Relaxed point defects in Bi2ZrO5 (Pnma)

Each is one defect in a periodic cell, named by the atoms that it adds and removes. Nearby atoms may have rearranged, and its site needn't be the most stable one. Unless it was free, the lattice is the bulk crystal's, which may come from another functional.

Sn in place of one Bi atom (Bi63O160SnZr32, charge -1), relaxed in r2SCAN:
256
Lattice="-9.9429 0 12.5591 9.9429 0 12.5591 -9.9429 13.6921 0" pbc="T T T"
O -6.815 8.56 0.852
O 0.838 0.176 2.207
O -1.841 1.711 2.279
O -4.894 5.138 2.61
Zr -9.927 11.965 2.762
Bi -3.237 3.417 3.02
Bi -3.243 6.85 3.032
Bi -6.685 6.844 3.245
Bi -6.705 10.274 3.24
Zr -0.018 1.694 3.532
O -5.031 8.556 3.674
O -8.082 11.969 4.009
O -0.845 3.622 4.097
O -10.792 10.472 4.106
O -10.806 13.48 4.112
O 2.062 1.705 4.18
O -7.877 8.55 4.189
O -2.916 1.715 5.244
O -2.908 8.563 5.242
O -5.812 3.637 5.315
O -5.811 6.644 5.316
O -5.811 10.478 5.324
O -5.812 13.485 5.324
O -3.115 5.135 5.424
O -0.068 1.707 5.747
O -10.012 8.561 5.747
Zr -4.991 1.719 5.893
Zr -4.988 8.564 5.888
Bi -1.72 3.428 6.168
Bi -1.719 6.841 6.169
Bi -11.67 10.272 6.181
Bi -11.676 13.687 6.181
Bi 1.725 0.005 6.391
Bi 1.73 3.417 6.383
Bi -8.214 6.862 6.379
Bi -8.212 10.271 6.389
Zr -4.943 5.144 6.665
Zr -4.942 11.981 6.673
O 0.075 5.128 6.807
O -9.872 11.984 6.815
O -6.82 1.729 7.134
O 3.124 1.711 7.134
O -6.816 8.563 7.134
O -4.12 0.213 7.241
O -4.125 3.222 7.243
O -4.113 7.062 7.229
O -4.114 10.065 7.244
O -7.022 5.145 7.308
O -7.022 11.983 7.319
O -2.048 5.134 8.381
O -9.099 7.067 8.449
O -12.002 11.983 8.391
O 0.846 0.208 8.459
O 0.848 3.214 8.455
O 0.846 7.047 8.453
O -9.094 10.069 8.46
O -1.857 1.716 8.575
O -11.795 8.577 8.568
O -1.848 8.566 8.564
O -4.883 5.16 8.874
O -14.851 11.998 8.888
O -4.896 11.982 8.89
Zr -9.923 5.146 9.017
Zr 0.024 5.132 9.027
Zr -9.925 11.985 9.035
Bi -3.281 0.013 9.321
Bi 6.706 0.01 9.322
Bi -3.244 3.423 9.313
Bi -3.248 6.853 9.311
Bi -13.189 10.276 9.321
Bi -3.241 10.267 9.317
Bi -6.682 3.43 9.511
Bi 3.251 3.421 9.526
Bi -6.698 6.842 9.522
Bi -6.691 10.275 9.529
Bi -6.69 13.686 9.529
Bi -16.689 13.675 9.645
Zr -0.024 1.711 9.81
Zr -9.961 8.563 9.808
Zr -0.019 8.559 9.804
O -5.045 8.559 9.946
O -5.05 1.715 9.951
O 4.902 1.71 9.953
O -10.826 3.667 10.337
O -8.095 5.14 10.257
O 1.854 5.129 10.269
O -8.09 11.985 10.273
O -7.895 1.81 10.431
O -0.844 3.631 10.38
O -10.792 6.647 10.373
O -0.841 6.641 10.378
O 2.056 8.556 10.445
O -10.786 10.479 10.385
O -0.846 10.48 10.383
O -10.782 13.488 10.385
O 2.058 1.711 10.454
O -7.885 8.561 10.452
O -2.906 1.714 11.525
O 7.025 1.703 11.531
O -2.924 8.538 11.518
O -12.854 8.562 11.527
O -5.803 3.63 11.593
O 4.125 3.629 11.595
O -5.812 6.635 11.591
O 4.11 6.642 11.604
O -15.748 10.475 11.583
O -5.808 10.476 11.596
O -15.648 13.472 11.599
O -5.814 13.485 11.599
O -3.114 5.14 11.702
O -13.039 11.972 11.717
O -3.099 12.005 11.722
O -0.065 1.717 12.026
O -10.082 1.826 11.986
O -10.009 8.556 12.021
O -0.071 8.562 12.024
Zr -4.981 1.712 12.192
Zr 4.958 1.71 12.174
Zr -14.937 8.56 12.171
Zr -4.991 8.555 12.168
Bi 8.284 0.028 12.439
Bi -11.652 3.45 12.427
Bi -11.67 6.848 12.446
Bi -1.723 6.856 12.445
Bi -1.719 3.435 12.454
Bi -11.656 10.276 12.46
Bi -1.714 10.295 12.462
Bi -11.662 13.69 12.454
Bi -8.189 3.326 12.669
Bi 1.728 3.422 12.668
Bi -8.219 6.802 12.658
Bi 1.727 6.868 12.67
Bi -8.21 10.243 12.669
Bi 1.737 10.298 12.655
Bi -8.212 13.689 12.669
Sn -18.156 13.649 12.774
Zr -4.948 5.131 12.944
Zr 4.993 5.139 12.942
Zr -4.936 11.986 12.948
Zr -14.88 11.982 12.954
O -9.866 5.112 13.088
O 0.081 5.133 13.098
O 0.04 11.893 13.129
O -9.863 11.977 13.098
O 3.122 1.709 13.412
O -6.824 8.543 13.405
O -4.092 0.206 13.538
O 5.812 0.212 13.528
O -6.761 1.725 13.452
O -4.096 3.224 13.52
O 5.808 3.222 13.519
O -14.068 7.057 13.524
O -4.125 7.05 13.522
O -14.063 10.062 13.524
O -4.13 10.062 13.523
O -7.018 5.122 13.591
O 2.92 5.138 13.595
O -16.949 11.964 13.609
O -7.018 11.976 13.594
O 0.854 0.205 14.741
O -9.088 3.193 14.742
O 0.855 3.217 14.741
O -11.995 5.134 14.662
O -2.048 5.134 14.668
O -9.094 7.038 14.731
O 0.853 7.057 14.741
O -9.09 10.057 14.737
O -11.989 11.979 14.67
O -2.065 11.977 14.675
O -11.789 8.556 14.847
O -1.844 8.563 14.849
O 0.891 10.052 14.766
O -1.838 1.715 14.855
O -4.892 5.131 15.166
O -14.828 11.988 15.179
O -4.898 11.981 15.171
Zr -9.916 5.119 15.301
Zr 0.03 5.136 15.309
Zr -9.915 11.977 15.313
Bi -3.238 0.002 15.601
Bi 6.702 0.004 15.584
Bi -3.236 3.42 15.595
Bi -3.243 6.849 15.587
Bi -13.191 10.263 15.595
Bi -3.249 10.262 15.595
Bi -6.689 3.414 15.798
Bi 3.258 3.427 15.801
Bi -6.695 6.832 15.798
Bi -6.689 10.269 15.803
Bi -16.631 13.681 15.814
Bi -6.69 13.688 15.811
Zr -0.014 1.711 16.091
Zr -9.961 8.55 16.083
Zr -0.013 8.56 16.091
O -5.037 1.706 16.236
O 4.898 1.715 16.237
O -5.043 8.551 16.23
O -8.09 5.127 16.544
O 1.86 5.137 16.549
O -8.083 11.976 16.549
O 2.061 1.715 16.738
O -0.836 3.632 16.663
O -10.782 6.632 16.657
O -0.84 6.641 16.66
O -7.885 8.552 16.728
O -10.778 10.472 16.663
O -10.776 13.484 16.667
O -2.909 1.714 17.808
O -2.918 8.566 17.803
O -5.814 3.626 17.879
O -5.818 6.636 17.873
O -5.812 10.477 17.874
O -5.821 13.491 17.886
O -3.117 5.135 17.98
O -13.054 11.98 17.992
O -3.122 11.979 17.996
O -0.066 1.715 18.311
O -10.009 8.552 18.3
Zr -4.994 8.557 18.447
Zr -4.987 1.711 18.453
Bi -1.716 3.429 18.734
Bi -1.723 6.84 18.73
Bi -11.663 10.272 18.736
Bi -11.658 13.688 18.736
Bi 1.729 3.43 18.936
Bi -8.216 6.849 18.941
Bi -8.223 10.267 18.932
Bi 1.743 0.014 18.976
Zr -4.947 5.136 19.224
Zr -4.953 11.986 19.237
O 0.072 5.155 19.355
O -9.865 11.99 19.379
O -6.827 8.557 19.679
O -4.119 0.208 19.803
O -4.12 3.22 19.797
O -4.129 7.057 19.794
O -4.133 10.065 19.809
O -7.024 5.133 19.871
O -7.026 11.973 19.876
O -2.061 5.146 20.915
O -11.997 11.979 20.944
O 0.858 0.204 21.045
O 0.826 3.23 20.991
O -9.116 10.043 20.991
O -1.851 1.718 21.123
O -4.9 5.141 21.442
Zr -9.916 11.971 21.591
Bi -3.241 3.432 21.865
Bi -3.25 6.859 21.871
Bi -6.695 6.832 22.089
Bi -6.687 10.254 22.056
Zr -0.019 1.738 22.365
O -5.03 8.532 22.516
O -8.091 11.88 22.789
O -10.795 13.503 22.931
O -3.147 5.177 24.24

Sn in place of one Bi atom (Bi63O160SnZr32, atomic moments summing to 0.8 μB), relaxed in r2SCAN:
256
Lattice="-9.9429 0 12.5591 9.9429 0 12.5591 -9.9429 13.6921 0" pbc="T T T"
O -6.828 8.592 0.838
O -2.058 5.126 2.106
O 0.854 0.237 2.216
O -1.859 1.72 2.314
O -4.908 5.132 2.61
Zr -9.922 11.991 2.774
Bi -3.246 6.854 3.028
Bi -3.251 3.422 3.062
Bi -6.698 6.839 3.247
Bi -6.698 10.274 3.238
Zr -0.026 1.728 3.552
O -5.052 8.569 3.661
O -8.092 11.986 3.993
O -0.85 3.641 4.113
O -10.791 10.486 4.109
O -10.788 13.492 4.118
O 2.056 1.726 4.195
O -7.897 8.572 4.157
O -2.923 8.553 5.233
O -2.918 1.713 5.25
O -5.812 3.63 5.314
O -5.817 6.643 5.309
O -5.823 10.477 5.307
O -5.818 13.483 5.323
O -3.123 5.135 5.428
O -10.019 8.564 5.74
O -0.072 1.726 5.763
Zr -4.995 1.712 5.895
Zr -4.998 8.56 5.885
Bi -1.734 0.001 6.187
Bi -1.725 3.436 6.189
Bi -1.726 6.846 6.168
Bi -11.669 10.279 6.178
Bi 1.724 3.404 6.392
Bi -8.222 6.842 6.39
Bi -8.222 10.256 6.386
Bi -8.221 13.686 6.394
Zr -4.951 5.135 6.665
Zr -4.951 11.976 6.67
O 0.073 5.122 6.811
O -9.875 11.972 6.819
O -6.826 1.721 7.134
O 3.123 1.702 7.139
O -6.825 8.555 7.125
O -4.121 0.204 7.24
O -4.134 3.216 7.244
O -4.122 7.055 7.233
O -4.132 10.054 7.233
O -7.028 5.14 7.305
O -7.028 11.976 7.315
O -2.053 5.131 8.375
O -12.003 11.979 8.393
O -2.065 11.958 8.373
O 0.846 0.195 8.463
O 0.843 3.201 8.462
O -9.098 7.035 8.459
O 0.848 7.032 8.46
O -9.097 10.049 8.459
O -1.859 1.699 8.576
O -11.795 8.546 8.572
O -1.852 8.544 8.56
O -4.888 5.149 8.877
O -14.847 11.978 8.881
O -4.902 11.967 8.886
Zr -9.915 5.113 9.041
Zr 0.018 5.118 9.03
Zr -9.925 11.97 9.036
Bi -3.249 3.406 9.317
Bi -3.251 6.838 9.3
Bi -13.186 10.26 9.317
Bi -3.256 10.25 9.313
Bi -13.227 13.688 9.32
Bi -3.237 13.682 9.31
Bi -6.685 3.384 9.504
Bi 3.251 3.397 9.53
Bi -6.701 6.801 9.536
Bi -6.699 10.246 9.526
Bi -6.694 13.665 9.533
Bi -16.685 13.618 9.619
Zr -0.026 1.698 9.811
Zr -9.961 8.543 9.811
Zr -0.027 8.537 9.798
O -5.04 1.741 9.937
O 4.903 1.706 9.961
O -5.044 8.544 9.964
O -8.099 5.121 10.278
O 1.855 5.115 10.272
O -8.09 11.965 10.272
O -7.881 1.75 10.427
O -10.74 3.574 10.434
O -0.848 3.617 10.388
O -10.788 6.623 10.385
O -0.852 6.615 10.373
O 2.053 8.541 10.447
O -10.785 10.46 10.386
O -0.851 10.455 10.379
O -10.786 13.472 10.386
O 2.054 1.697 10.459
O -7.889 8.541 10.457
O -2.924 1.705 11.524
O 7.038 1.719 11.526
O -12.857 8.556 11.524
O -2.91 8.569 11.534
O -15.616 13.465 11.549
O -5.848 3.61 11.611
O 4.129 3.626 11.604
O -5.821 6.625 11.605
O 4.133 6.634 11.604
O -15.788 10.477 11.595
O -5.825 10.465 11.602
O -5.814 13.479 11.602
O -3.13 5.1 11.709
O -3.127 11.934 11.703
O -13.048 11.959 11.714
O -0.074 1.7 12.029
O -10.009 8.533 12.03
O -0.085 8.522 12.011
O -9.909 1.565 12.089
Zr -4.997 1.699 12.162
Zr 4.956 1.705 12.176
Zr -5 8.548 12.174
Zr -14.937 8.561 12.172
Bi -1.716 6.789 12.44
Bi -1.723 13.632 12.44
Bi -11.664 13.665 12.449
Bi -11.7 3.418 12.484
Bi -1.722 3.395 12.458
Bi -11.656 6.83 12.454
Bi -1.731 10.207 12.454
Bi -11.67 10.255 12.458
Bi -8.226 3.424 12.639
Bi 1.748 10.383 12.622
Bi 1.726 0.024 12.674
Bi 1.727 3.455 12.661
Bi -8.221 6.859 12.675
Bi 1.72 6.927 12.674
Bi -8.22 10.28 12.665
Sn -8.322 0.083 12.834
Zr -14.894 11.994 12.94
Zr -4.949 11.969 12.947
Zr -4.959 5.12 12.952
Zr 4.981 5.13 12.961
O 0.059 5.145 13.09
O -9.876 5.152 13.097
O -9.871 11.988 13.096
O 0.129 12.111 13.08
O -6.896 1.638 13.354
O 3.122 1.721 13.411
O -6.819 8.561 13.413
O -4.124 0.209 13.535
O 5.81 0.197 13.521
O -4.149 3.199 13.533
O 5.838 3.213 13.53
O -14.073 7.046 13.519
O -4.13 7.042 13.514
O -14.068 10.064 13.515
O -4.111 10.051 13.523
O -16.99 12.08 13.547
O -7.031 5.118 13.6
O 2.912 5.142 13.596
O -7.027 11.978 13.597
O 0.849 0.211 14.743
O -9.098 3.219 14.742
O 0.844 3.224 14.735
O -2.06 5.134 14.664
O -9.091 7.055 14.746
O 0.838 7.066 14.737
O -9.097 10.065 14.738
O 0.816 10.102 14.71
O -12 11.982 14.661
O -2.039 11.985 14.657
O -11.8 8.557 14.846
O -1.852 8.567 14.834
O -1.855 1.714 14.855
O -4.901 5.135 15.17
O -14.861 11.981 15.163
O -4.896 11.968 15.165
Zr -9.92 5.133 15.308
Zr 0.017 5.139 15.307
Zr -9.923 11.982 15.312
Bi -3.243 0.009 15.594
Bi 6.701 0.013 15.587
Bi -3.259 3.417 15.598
Bi -3.248 6.855 15.58
Bi -13.195 10.268 15.588
Bi -3.249 10.272 15.594
Bi -6.709 3.436 15.814
Bi 3.243 3.429 15.805
Bi -6.693 6.848 15.809
Bi -6.695 10.278 15.806
Bi -16.628 13.69 15.818
Bi -6.697 13.69 15.812
Zr -0.023 1.716 16.09
Zr -9.966 8.558 16.087
Zr -0.027 8.572 16.077
O -5.037 1.707 16.237
O 4.902 1.705 16.235
O -5.041 8.561 16.231
O 1.85 5.142 16.545
O -8.085 5.133 16.555
O -8.093 11.982 16.553
O 2.055 1.711 16.736
O -0.844 3.636 16.662
O -10.795 6.64 16.654
O -0.85 6.649 16.654
O -7.887 8.56 16.737
O -10.791 10.477 16.659
O -10.79 13.488 16.66
O -2.915 1.71 17.808
O -2.918 8.557 17.804
O -5.813 3.629 17.88
O -5.815 6.641 17.879
O -5.814 10.475 17.877
O -5.83 13.486 17.888
O -3.119 5.134 17.992
O -13.064 11.977 17.986
O -3.121 11.983 17.995
O -0.074 1.714 18.305
O -10.015 8.556 18.299
Zr -4.992 1.707 18.454
Zr -4.993 8.558 18.452
Bi -1.723 3.431 18.738
Bi -1.722 6.847 18.723
Bi -11.675 10.274 18.73
Bi -11.665 13.686 18.728
Bi 1.711 3.412 18.942
Bi -8.23 10.255 18.932
Bi -8.213 6.839 18.951
Bi -8.2 13.69 18.967
Zr -4.947 5.13 19.232
Zr -4.954 11.977 19.234
O 0.072 5.132 19.369
O -9.875 11.968 19.371
O -6.825 8.556 19.691
O -4.122 0.199 19.8
O -4.127 3.209 19.807
O -4.122 7.047 19.807
O -4.129 10.057 19.805
O -7.021 5.134 19.88
O -7.031 11.969 19.877
O 0.848 0.179 21.038
O 0.825 3.2 21.001
O -2.042 5.109 20.967
O -9.111 10.032 20.998
O -1.847 1.702 21.127
O -4.897 5.124 21.452
Zr -9.933 11.949 21.582
Bi -3.242 3.394 21.877
Bi -3.243 6.843 21.87
Bi -6.694 10.214 22.047
Bi -6.694 6.796 22.096
Zr -0.004 1.675 22.383
O -5.04 8.55 22.52
O -8.104 11.889 22.813
O -10.828 13.465 22.917
O -3.097 5.088 24.293

N in place of one O atom (Bi32NO79Zr16, charge +1), loosely relaxed in r2SCAN:
128
Lattice="0 0 -12.5591 9.9429 6.846 -6.2795 9.9429 -6.846 -6.2795" pbc="T T T"
Bi 16.567 -0.052 -21.99
O 14.873 1.684 -21.496
O 14.055 -3.228 -19.752
O 14.07 -0.235 -19.832
O 16.968 1.748 -19.841
O 14.088 3.623 -19.814
O 16.772 -1.65 -19.661
Zr 14.88 1.676 -19.261
Bi 11.737 -0.241 -18.916
Bi 11.671 3.152 -18.727
Bi 11.653 -3.649 -18.644
Bi 17.949 0.273 -18.469
Zr 14.957 -1.693 -18.439
O 10.028 5.004 -18.395
O 10.019 -1.727 -18.328
O 13.102 1.593 -18.008
O 15.788 0.222 -17.88
O 12.894 -1.701 -17.783
O 7.876 -1.698 -16.773
O 10.833 0.199 -16.663
O 10.82 3.062 -16.693
O 7.913 5.12 -16.703
O 10.79 -3.586 -16.607
O 8.089 1.648 -16.561
O 8.077 -5.148 -16.486
O 15.027 -1.733 -16.179
Zr 9.979 4.913 -16.231
Zr 9.966 -1.629 -16.11
Bi 6.665 -3.457 -15.858
Bi 6.686 3.335 -15.876
Bi 6.775 -0.065 -15.697
Bi 13.14 0.075 -15.693
Bi 13.238 3.475 -15.558
Bi 13.224 -3.328 -15.506
Bi 16.586 -0.335 -15.369
Zr 9.931 1.639 -15.28
Zr 9.901 -4.916 -15.232
O 4.887 1.738 -15.196
O 14.92 1.717 -15.136
O 9.81 6.697 -15.034
O 11.85 5.052 -14.891
O 11.793 -1.613 -14.815
O 9.061 -0.194 -14.769
O 9.121 3.595 -14.758
O 9.048 -3.066 -14.722
O 12.003 -5.06 -14.633
O 19.143 -0.196 -14.634
O 12.008 1.681 -14.627
O 6.985 1.708 -13.576
O 14.034 -3.227 -13.462
O 16.735 -1.618 -13.466
O 4.079 -0.229 -13.542
O 14.154 -0.219 -13.545
O 17.019 1.665 -13.51
O 14.059 3.598 -13.498
O 6.766 -1.633 -13.402
O 9.838 -5.058 -13.059
O 9.877 1.683 -13.055
Bi 1.91 -0.308 -12.952
Zr 4.923 1.682 -12.949
Zr 14.924 1.694 -12.914
Bi 8.196 -3.196 -12.695
Bi 8.24 3.635 -12.731
Bi 11.612 -0.117 -12.552
Bi 11.651 -3.527 -12.352
Bi 8.123 0.23 -12.415
Bi 18.368 0.211 -12.43
Bi 11.685 3.298 -12.418
Zr 4.999 -1.72 -12.167
Zr 14.912 -1.691 -12.153
O 10 5.088 -12.094
O 10.025 -1.746 -12.002
O 3.076 1.576 -11.695
O 13.08 1.637 -11.662
O 5.793 -3.663 -11.613
O 2.907 -1.722 -11.559
O 5.801 0.196 -11.572
O 5.772 3.195 -11.616
O 12.869 -1.698 -11.494
O 15.729 0.207 -11.488
O 7.874 -1.682 -10.427
O 10.782 0.218 -10.41
O 8.114 1.594 -10.355
O 10.803 3.254 -10.365
O 7.923 5.261 -10.434
O 8.132 -5.231 -10.335
O 10.816 -3.608 -10.31
N 0.575 0.136 -10.093
O 5.036 -1.793 -9.943
O 14.982 -1.737 -9.894
Zr 9.922 -1.686 -9.785
Zr 9.946 5.157 -9.826
Bi 6.656 -3.683 -9.592
Bi 6.655 3.133 -9.613
Bi 2.96 0.067 -9.527
Bi 13.153 0.231 -9.5
Bi 6.538 -0.269 -9.342
Bi 13.227 3.669 -9.289
Bi 13.199 -3.162 -9.217
Zr 9.919 1.704 -9.063
Zr 9.939 -5.146 -9.028
O 4.927 1.818 -8.939
O 9.079 -3.244 -8.491
O 11.767 -1.608 -8.509
O 9.078 3.629 -8.532
O 11.79 5.217 -8.534
O 11.989 -5.206 -8.412
O 9.132 -0.197 -8.41
O 11.978 1.719 -8.395
O 4.189 -0.191 -7.308
O 7.006 1.696 -7.336
O 6.796 -1.617 -7.199
O 9.845 1.784 -6.827
O 9.894 -5.05 -6.742
Zr 4.947 1.673 -6.694
Bi 8.231 3.576 -6.496
Bi 8.2 -3.249 -6.448
Bi 1.559 -0.128 -6.334
Bi 8.256 0.155 -6.327
Zr 4.96 -1.654 -5.93
O 5.842 -3.593 -5.353
O 3.124 1.624 -5.363
O 2.882 -1.678 -5.296
O 5.756 0.231 -5.265
O 5.819 3.244 -5.341
O 0.787 0.214 -4.194
O 4.989 -1.73 -3.681
Bi 3.34 0.326 -3.423

N in place of one O atom (Bi32NO79Zr16, charge +3, atomic moments summing to 1.5 μB), loosely relaxed in r2SCAN:
128
Lattice="0 0 -12.5591 9.9429 6.846 -6.2795 9.9429 -6.846 -6.2795" pbc="T T T"
Bi 16.665 -0.126 -22.089
O 14.863 1.746 -21.476
O 19.126 -0.176 -20.916
O 16.965 1.729 -19.88
O 14.12 -3.174 -19.789
O 14.045 -0.156 -19.793
O 14.033 3.639 -19.797
O 16.811 -1.696 -19.612
Zr 14.9 1.733 -19.261
Bi 11.691 -0.136 -18.844
Bi 18.103 0.052 -18.841
Bi 11.628 -3.577 -18.705
Bi 11.715 3.296 -18.677
O 9.981 -1.722 -18.376
Zr 14.917 -1.687 -18.44
O 13.028 1.763 -17.984
O 15.76 0.252 -17.883
O 12.841 -1.729 -17.806
O 10.272 6.188 -17.431
O 7.882 -1.729 -16.786
O 10.739 -3.642 -16.665
O 10.768 0.159 -16.666
O 10.643 3.285 -16.691
O 7.977 5.065 -16.667
O 8.081 1.632 -16.569
O 8.12 -5.239 -16.537
O 14.967 -1.679 -16.235
Zr 9.94 -1.72 -16.122
Bi 6.658 -3.557 -15.873
Bi 6.693 -0.15 -15.786
Bi 16.571 0.083 -15.8
Bi 6.657 3.261 -15.822
Bi 13.151 -3.476 -15.561
Bi 13.146 -0.089 -15.609
Bi 13.23 3.35 -15.571
Zr 9.855 4.928 -15.61
Zr 9.904 1.592 -15.319
Zr 9.848 -5.024 -15.194
O 14.817 1.698 -15.187
O 4.902 1.777 -15.249
O 11.781 -1.757 -14.848
O 19.073 -0.204 -14.756
O 11.767 5.165 -14.773
O 11.939 -5.165 -14.708
O 9.051 -3.176 -14.736
O 9.047 -0.26 -14.748
O 11.97 1.707 -14.708
O 9.057 3.459 -14.581
O 4.173 -0.188 -13.596
O 16.963 1.632 -13.618
O 7.014 1.706 -13.587
O 14.067 -3.285 -13.526
O 6.778 -1.681 -13.458
O 14.096 -0.26 -13.541
O 14.041 3.564 -13.526
O 16.749 -1.754 -13.443
Bi 2.079 -0.109 -13.05
O 9.915 1.565 -13.057
O 9.837 -5.041 -13.033
Zr 4.97 1.741 -12.97
Zr 14.869 1.656 -12.942
Bi 8.15 -3.36 -12.654
Bi 8.2 0.014 -12.656
Bi 18.115 0.029 -12.723
Bi 11.62 -0.074 -12.473
Bi 8.099 3.418 -12.498
Bi 11.621 -3.484 -12.382
Bi 11.626 3.301 -12.406
Zr 14.918 -1.758 -12.192
Zr 5.004 -1.702 -12.162
O 9.991 5.123 -12.077
O 10.03 -1.729 -12.012
O 3.118 1.634 -11.826
O 13.075 1.645 -11.68
O 5.822 -3.597 -11.604
O 2.94 -1.708 -11.617
O 15.808 0.14 -11.597
O 5.8 0.231 -11.593
O 5.844 3.241 -11.589
O 12.875 -1.768 -11.49
O 7.871 -1.69 -10.485
N 0.814 0.333 -10.526
O 7.876 5.134 -10.452
O 10.797 0.237 -10.392
O 10.768 3.247 -10.362
O 8.075 -5.12 -10.281
O 10.811 -3.597 -10.32
O 8.077 1.772 -10.267
O 14.994 -1.782 -9.955
O 5.017 -1.68 -9.931
Zr 9.952 -1.669 -9.794
Zr 9.959 5.176 -9.825
Bi 6.72 -3.347 -9.513
Bi 6.721 0.087 -9.538
Bi 3.334 -0.058 -9.378
Bi 13.171 0.251 -9.4
Bi 6.675 3.522 -9.444
Bi 13.204 -3.126 -9.26
Bi 13.202 3.669 -9.299
Zr 9.908 -5.12 -9.074
Zr 9.908 1.752 -9.015
O 4.882 1.642 -8.902
O 11.79 5.231 -8.586
O 9.033 -3.191 -8.5
O 11.763 -1.581 -8.509
O 9.07 -0.191 -8.482
O 12.032 -5.226 -8.448
O 11.982 1.765 -8.354
O 9.086 3.657 -8.44
O 4.111 -0.254 -7.29
O 7.033 1.756 -7.304
O 6.804 -1.736 -7.159
O 9.872 -5.081 -6.881
O 9.835 1.677 -6.817
Zr 4.947 1.651 -6.684
Bi 8.233 -3.405 -6.419
Bi 8.258 -0.026 -6.381
Bi 8.168 3.363 -6.375
Bi 1.627 -0.153 -6.337
Zr 4.991 -1.765 -5.95
O 5.824 -3.701 -5.375
O 3.158 1.649 -5.384
O 5.885 3.181 -5.356
O 2.889 -1.724 -5.3
O 5.73 0.168 -5.307
O 0.844 0.227 -4.183
O 5.05 -1.807 -3.723
Bi 3.324 0.356 -3.515

N in place of one O atom (Bi32NO79Zr16, charge +2, atomic moments summing to 0.7 μB), relaxed in r2SCAN:
128
Lattice="0 0 -12.5591 9.9429 6.846 -6.2795 9.9429 -6.846 -6.2795" pbc="T T T"
Bi 16.58 -0.093 -22.007
O 14.883 1.686 -21.5
O 19.596 -0.132 -21.393
O 14.067 -3.21 -19.759
O 14.074 -0.223 -19.821
O 16.966 1.765 -19.819
O 14.099 3.621 -19.814
O 16.785 -1.617 -19.672
Zr 14.882 1.686 -19.256
Bi 11.756 -0.243 -18.941
Bi 11.665 -3.655 -18.659
Bi 11.7 3.158 -18.742
Bi 17.949 0.296 -18.474
Zr 14.955 -1.685 -18.446
O 10.039 4.999 -18.373
O 9.994 -1.704 -18.346
O 13.111 1.601 -17.999
O 15.794 0.228 -17.862
O 12.889 -1.706 -17.79
O 7.873 -1.695 -16.77
O 10.828 0.193 -16.654
O 10.828 3.026 -16.706
O 7.915 5.089 -16.708
O 10.785 -3.564 -16.609
O 8.09 1.63 -16.579
O 8.097 -5.107 -16.463
O 15.008 -1.74 -16.194
Zr 9.998 4.84 -16.221
Zr 9.957 -1.622 -16.121
Bi 6.696 3.306 -15.882
Bi 6.663 -3.494 -15.848
Bi 6.763 -0.096 -15.682
Bi 13.134 0.087 -15.708
Bi 13.223 3.485 -15.563
Bi 13.188 -3.314 -15.514
Bi 16.558 -0.327 -15.417
Zr 9.931 1.621 -15.275
Zr 9.895 -4.849 -15.187
O 4.881 1.74 -15.193
O 14.905 1.716 -15.151
O 11.804 5.089 -14.953
O 11.797 -1.62 -14.813
O 9.054 -0.194 -14.752
O 9.118 3.573 -14.77
O 11.979 -5.086 -14.673
O 9.056 -3.029 -14.699
O 19.107 -0.2 -14.65
O 12.011 1.692 -14.63
O 14.154 -0.222 -13.553
O 6.999 1.712 -13.601
O 14.063 -3.235 -13.486
O 16.755 -1.601 -13.466
O 4.076 -0.228 -13.544
O 17 1.664 -13.54
O 14.053 3.602 -13.5
O 6.767 -1.613 -13.409
O 9.833 -5.041 -13.046
O 9.894 1.69 -13.048
Bi 1.92 -0.304 -12.91
Zr 4.929 1.686 -12.949
Zr 14.911 1.691 -12.924
Bi 8.182 -3.162 -12.669
Bi 8.225 3.651 -12.728
Bi 11.614 -0.14 -12.563
Bi 18.305 0.175 -12.511
Bi 8.125 0.247 -12.442
Bi 11.667 3.274 -12.407
Bi 11.648 -3.542 -12.345
Zr 14.917 -1.692 -12.166
Zr 4.999 -1.692 -12.149
O 9.997 5.076 -12.08
O 10.042 -1.756 -12
O 3.1 1.607 -11.723
O 13.08 1.625 -11.655
O 5.779 -3.623 -11.583
O 2.913 -1.765 -11.58
O 5.811 0.217 -11.588
O 5.808 3.209 -11.633
O 12.878 -1.702 -11.505
O 15.744 0.205 -11.506
O 7.892 -1.714 -10.443
O 10.792 0.211 -10.406
O 10.804 3.248 -10.354
O 7.896 5.201 -10.431
O 8.108 -5.217 -10.319
O 10.818 -3.618 -10.31
O 8.117 1.612 -10.344
N 0.355 0.148 -10.044
O 4.997 -1.685 -9.904
O 14.995 -1.733 -9.904
Zr 9.952 -1.698 -9.785
Zr 9.939 5.147 -9.821
Bi 6.657 -3.688 -9.564
Bi 6.658 3.153 -9.619
Bi 13.163 0.25 -9.526
Bi 3.284 0.083 -9.389
Bi 6.703 -0.262 -9.307
Bi 13.229 3.679 -9.28
Bi 13.217 -3.161 -9.218
Zr 9.929 1.701 -9.06
Zr 9.946 -5.144 -9.016
O 4.891 1.74 -8.937
O 9.083 -3.242 -8.488
O 11.771 -1.609 -8.505
O 9.068 3.623 -8.532
O 11.78 5.222 -8.52
O 11.99 -5.195 -8.404
O 9.095 -0.207 -8.432
O 11.988 1.714 -8.395
O 4.149 -0.204 -7.336
O 7 1.692 -7.333
O 6.8 -1.615 -7.192
O 9.886 -5.064 -6.755
O 9.839 1.764 -6.841
Zr 4.964 1.688 -6.669
Bi 8.242 3.564 -6.496
Bi 8.225 -3.249 -6.438
Bi 1.58 -0.136 -6.3
Bi 8.27 0.162 -6.282
Zr 4.97 -1.687 -5.915
O 3.118 1.601 -5.374
O 5.828 -3.599 -5.347
O 2.889 -1.668 -5.292
O 5.724 0.22 -5.279
O 5.813 3.233 -5.346
O 0.777 0.209 -4.187
O 4.989 -1.728 -3.677
Bi 3.339 0.316 -3.394
